Relaxed structures from a DFT study of gaseous c-C4HF7; name: heptafluorocyclobutane

They can include metastable forms and fragments. An ion may have rearranged or come apart. Learned potentials proposed many of the starting structures.

The neutral form of the molecule with SMILES FC1(F)C(F)C(F)(F)C1(F)F (4 C, 7 F and 1 H atoms, singlet), relaxed in ωB97X-D3(BJ):
12
pbc="F F F"
F 0.253 -1.992 -0.485
C -0.067 -1.02 0.382
F -0.38 -1.563 1.567
C -1.087 -0.008 -0.201
F -1.846 -0.436 -1.235
C 0.089 0.94 -0.547
F 0.479 0.838 -1.825
F -0.078 2.232 -0.232
C 1.011 0.113 0.409
F 1.112 0.68 1.623
F 2.221 -0.201 -0.05
H -1.706 0.417 0.594

The cation of the molecule with SMILES FC1(F)C(F)C(F)(F)C1(F)F (4 C, 7 F and 1 H atoms, charge +1, doublet), relaxed in ωB97X-D3(BJ):
12
pbc="F F F"
F 0.062 -1.339 1.851
C 0.176 -1.126 0.6
F -0.065 -2.14 -0.147
C 1.11 -0.016 0.077
F 1.564 0.698 1.119
C 0.058 0.785 -0.737
F -0.012 0.324 -1.984
F 0.228 2.092 -0.705
C -1.25 0.351 0.009
F -1.57 0.968 1.082
F -2.222 -0.177 -0.624
H 1.92 -0.42 -0.541

The anion of the molecule with SMILES FC1(F)C(F)C(F)(F)C1(F)F (4 C, 7 F and 1 H atoms, charge -1, doublet), relaxed in ωB97X-D3(BJ):
12
pbc="F F F"
F 0.021 -2.2 0.134
C -0.132 -0.911 0.562
F -0.365 -1.052 1.931
C -1.03 0.007 -0.162
F -1.439 -0.773 -1.879
C 0.026 1.017 -0.358
F 0.322 1.465 -1.613
F -0.098 2.193 0.383
C 1.055 0.035 0.255
F 1.734 0.495 1.339
F 1.984 -0.451 -0.604
H -2.08 0.175 0.011

The neutral form of the molecule with SMILES F[C]1C(F)C(F)(F)C1(F)F (4 C, 6 F and 1 H atoms, doublet), relaxed in ωB97X-D3(BJ):
11
pbc="F F F"
F 0.029 -2.304 0.77
C 0.02 -1.121 0.209
C -1.117 -0.188 -0.034
F -1.925 -0.476 -1.104
C -0.035 0.907 -0.292
F -0.141 1.989 0.498
F 0.048 1.297 -1.569
C 1.101 -0.091 0.139
F 2.081 -0.28 -0.764
F 1.686 0.227 1.316
H -1.748 0.04 0.832

The cation of the molecule with SMILES F[C]1C(F)C(F)(F)C1(F)F (4 C, 6 F and 1 H atoms, charge +1, singlet), relaxed in ωB97X-D3(BJ):
11
pbc="F F F"
F 0.099 -2.329 -0.069
C -0.002 -1.124 0.185
C -1.121 -0.19 0.042
F -2.174 -0.494 -0.691
C -0.012 0.902 -0.386
F -0.202 2.089 0.145
F 0.145 0.959 -1.698
C 1.094 -0.002 0.292
F 2.155 -0.267 -0.435
F 1.389 0.316 1.537
H -1.369 0.139 1.077

The anion of the molecule with SMILES F[C]1C(F)C(F)(F)C1(F)F (4 C, 6 F and 1 H atoms, charge -1, singlet), relaxed in ωB97X-D3(BJ):
11
pbc="F F F"
F 0.367 -1.592 1.84
C 0.154 -0.644 0.869
C -1.063 -0.255 0.237
F -1.992 0.624 0.987
C -0.155 0.524 -0.717
F -0.336 1.877 -0.768
F -0.23 0.111 -2.03
C 1.083 0.02 0.033
F 1.986 -0.718 -0.769
F 1.971 1.008 0.529
H -1.783 -0.953 -0.212
